Relaxed surfaces of LaLiBi (P63/mmc)

Miller indices refer to the conventional cell with roughly a = 4.8 Å, c = 7.9 Å. A slab's termination, or an adsorbate's site, needn't be the most stable one. Unless it was free, the lattice is the bulk crystal's, which may come from another functional.

A (10-11) slab (8 Bi, 8 La and 8 Li atoms), relaxed in RPBE with the first 6 atoms held:
24
Lattice="4.898 0 0 0 18.3748 0 0 0 23.1653" pbc="T T F"
Li 0 4.116 11.269
Li 2.449 13.304 11.269
La 2.449 1.656 11.583
La 0 10.843 11.583
Li 2.449 8.383 11.896
Li 0 17.571 11.896
Li 2.449 1.192 7.967
La 0 3.593 8.024
Li 0 11.359 8.427
Bi 0 0.461 9.293
Bi 2.449 9.803 9.382
La 0 7.376 9.743
La 2.449 16.39 9.864
Bi 2.449 4.891 9.977
Bi 0 14.022 9.99
Bi 0 7.608 13.189
Bi 2.449 16.852 13.175
La 0 14.484 13.301
La 2.449 5.124 13.422
Bi 0 2.696 13.784
Bi 2.449 12.039 13.873
Li 2.449 1.141 14.738
La 2.449 8.907 15.141
Li 0 11.307 15.199

A (10-11) slab with H added as an adsorbate (16 Bi, 1 H, 16 La and 16 Li atoms), relaxed in RPBE with the first 30 atoms held:
49
Lattice="9.7961 0 0 0 18.3748 0 0 0 23.1653" pbc="T T F"
Li 2.449 1.192 6.717
Li 7.347 1.192 6.717
La 0 3.593 6.774
La 4.898 3.593 6.774
Li 0 11.359 7.177
Li 4.898 11.359 7.177
Bi 0 0.461 8.043
Bi 4.898 0.461 8.043
Bi 2.449 9.803 8.132
Bi 7.347 9.803 8.132
La 0 7.376 8.493
La 4.898 7.376 8.493
La 2.449 16.39 8.614
La 7.347 16.39 8.614
Bi 2.449 4.891 8.727
Bi 7.347 4.891 8.727
Bi 0 14.022 8.74
Bi 4.898 14.022 8.74
Li 0 4.116 10.019
Li 4.898 4.116 10.019
Li 2.449 13.304 10.019
Li 7.347 13.304 10.019
La 2.449 1.656 10.333
La 7.347 1.656 10.333
La 0 10.843 10.333
La 4.898 10.843 10.333
Li 2.449 8.383 10.646
Li 7.347 8.383 10.646
Li 0 17.571 10.646
Li 4.898 17.571 10.646
Bi 4.898 7.546 11.847
Bi 2.446 16.86 11.929
Bi 7.35 16.86 11.929
Bi 0 7.653 12.023
La 4.898 14.514 12.048
La -0.001 14.488 12.057
La 2.421 5.125 12.176
La 7.376 5.126 12.174
Bi 0 2.691 12.534
Bi 4.898 2.713 12.534
Bi 2.461 12.079 12.644
Bi 7.335 12.078 12.643
Li 2.457 1.149 13.487
Li 7.339 1.149 13.487
La 2.688 8.97 13.838
La 7.107 8.97 13.839
Li 0 11.194 13.831
Li 4.898 11.412 14
H 4.897 9.716 14.734

A (10-11) slab with H added as an adsorbate (16 Bi, 1 H, 16 La and 16 Li atoms), relaxed in RPBE with the first 30 atoms held:
49
Lattice="9.7961 0 0 0 18.3748 0 0 0 23.1653" pbc="T T F"
Li 2.449 1.192 6.717
Li 7.347 1.192 6.717
La 0 3.593 6.774
La 4.898 3.593 6.774
Li 0 11.359 7.177
Li 4.898 11.359 7.177
Bi 0 0.461 8.043
Bi 4.898 0.461 8.043
Bi 2.449 9.803 8.132
Bi 7.347 9.803 8.132
La 0 7.376 8.493
La 4.898 7.376 8.493
La 2.449 16.39 8.614
La 7.347 16.39 8.614
Bi 2.449 4.891 8.727
Bi 7.347 4.891 8.727
Bi 0 14.022 8.74
Bi 4.898 14.022 8.74
Li 0 4.116 10.019
Li 4.898 4.116 10.019
Li 2.449 13.304 10.019
Li 7.347 13.304 10.019
La 2.449 1.656 10.333
La 7.347 1.656 10.333
La 0 10.843 10.333
La 4.898 10.843 10.333
Li 2.449 8.383 10.646
Li 7.347 8.383 10.646
Li 0 17.571 10.646
Li 4.898 17.571 10.646
Bi 4.924 7.625 11.913
Bi 9.77 7.621 11.908
Bi 2.449 16.845 11.929
Bi 7.347 16.841 11.924
La 0.008 14.479 12.055
La 4.89 14.478 12.056
La 7.346 5.12 12.169
La 2.45 5.187 12.316
Bi 0.005 2.688 12.52
Bi 4.894 2.687 12.52
Bi 2.448 12.019 12.605
Bi 7.348 12.016 12.622
Li 2.447 1.146 13.495
Li 7.352 1.14 13.487
La 7.354 8.883 13.901
Li 0.014 11.262 13.929
Li 4.884 11.251 13.918
La 2.442 8.739 13.969
H 2.441 6.484 14.243

A (10-11) slab with N added as an adsorbate (16 Bi, 16 La, 16 Li and 1 N atoms), relaxed in RPBE with the first 30 atoms held:
49
Lattice="9.7961 0 0 0 18.3748 0 0 0 23.1653" pbc="T T F"
Li 2.449 1.192 6.717
Li 7.347 1.192 6.717
La 0 3.593 6.774
La 4.898 3.593 6.774
Li 0 11.359 7.177
Li 4.898 11.359 7.177
Bi 0 0.461 8.043
Bi 4.898 0.461 8.043
Bi 2.449 9.803 8.132
Bi 7.347 9.803 8.132
La 0 7.376 8.493
La 4.898 7.376 8.493
La 2.449 16.39 8.614
La 7.347 16.39 8.614
Bi 2.449 4.891 8.727
Bi 7.347 4.891 8.727
Bi 0 14.022 8.74
Bi 4.898 14.022 8.74
Li 0 4.116 10.019
Li 4.898 4.116 10.019
Li 2.449 13.304 10.019
Li 7.347 13.304 10.019
La 2.449 1.656 10.333
La 7.347 1.656 10.333
La 0 10.843 10.333
La 4.898 10.843 10.333
Li 2.449 8.383 10.646
Li 7.347 8.383 10.646
Li 0 17.571 10.646
Li 4.898 17.571 10.646
Bi 0 7.494 11.804
Bi 2.454 16.861 11.933
Bi 7.342 16.861 11.933
Bi 4.898 7.67 12.049
La 0 14.513 12.043
La 4.898 14.481 12.065
La 2.499 5.089 12.169
La 7.297 5.089 12.169
Bi 0 2.719 12.539
Bi 4.898 2.683 12.538
Bi 2.427 12.075 12.629
Bi 7.369 12.075 12.629
Li 2.432 1.142 13.484
Li 7.363 1.142 13.484
Li 4.898 11.082 13.718
La 1.916 9.025 14.085
La 7.879 9.024 14.084
Li 0 11.546 14.225
N -0.001 9.666 14.788

A (10-11) slab (16 Bi, 16 La and 16 Li atoms), relaxed in RPBE with the first 30 atoms held:
48
Lattice="9.7961 0 0 0 18.3748 0 0 0 23.1653" pbc="T T F"
Li 2.449 1.192 6.717
Li 7.347 1.192 6.717
La 0 3.593 6.774
La 4.898 3.593 6.774
Li 0 11.359 7.177
Li 4.898 11.359 7.177
Bi 0 0.461 8.043
Bi 4.898 0.461 8.043
Bi 2.449 9.803 8.132
Bi 7.347 9.803 8.132
La 0 7.376 8.493
La 4.898 7.376 8.493
La 2.449 16.39 8.614
La 7.347 16.39 8.614
Bi 2.449 4.891 8.727
Bi 7.347 4.891 8.727
Bi 0 14.022 8.74
Bi 4.898 14.022 8.74
Li 0 4.116 10.019
Li 4.898 4.116 10.019
Li 2.449 13.304 10.019
Li 7.347 13.304 10.019
La 2.449 1.656 10.333
La 7.347 1.656 10.333
La 0 10.843 10.333
La 4.898 10.843 10.333
Li 2.449 8.383 10.646
Li 7.347 8.383 10.646
Li 0 17.571 10.646
Li 4.898 17.571 10.646
Bi 0 7.607 11.935
Bi 4.898 7.608 11.941
Bi 2.448 16.845 11.926
Bi 7.348 16.845 11.926
La 0 14.482 12.05
La 4.898 14.484 12.051
La 2.449 5.119 12.168
La 7.348 5.119 12.168
Bi 0 2.691 12.531
Bi 4.898 2.694 12.533
Bi 2.448 12.035 12.626
Bi 7.348 12.035 12.626
Li 2.45 1.138 13.487
Li 7.347 1.138 13.487
La 2.439 8.897 13.89
La 7.358 8.897 13.89
Li 4.898 11.3 13.944
Li 0 11.305 13.966
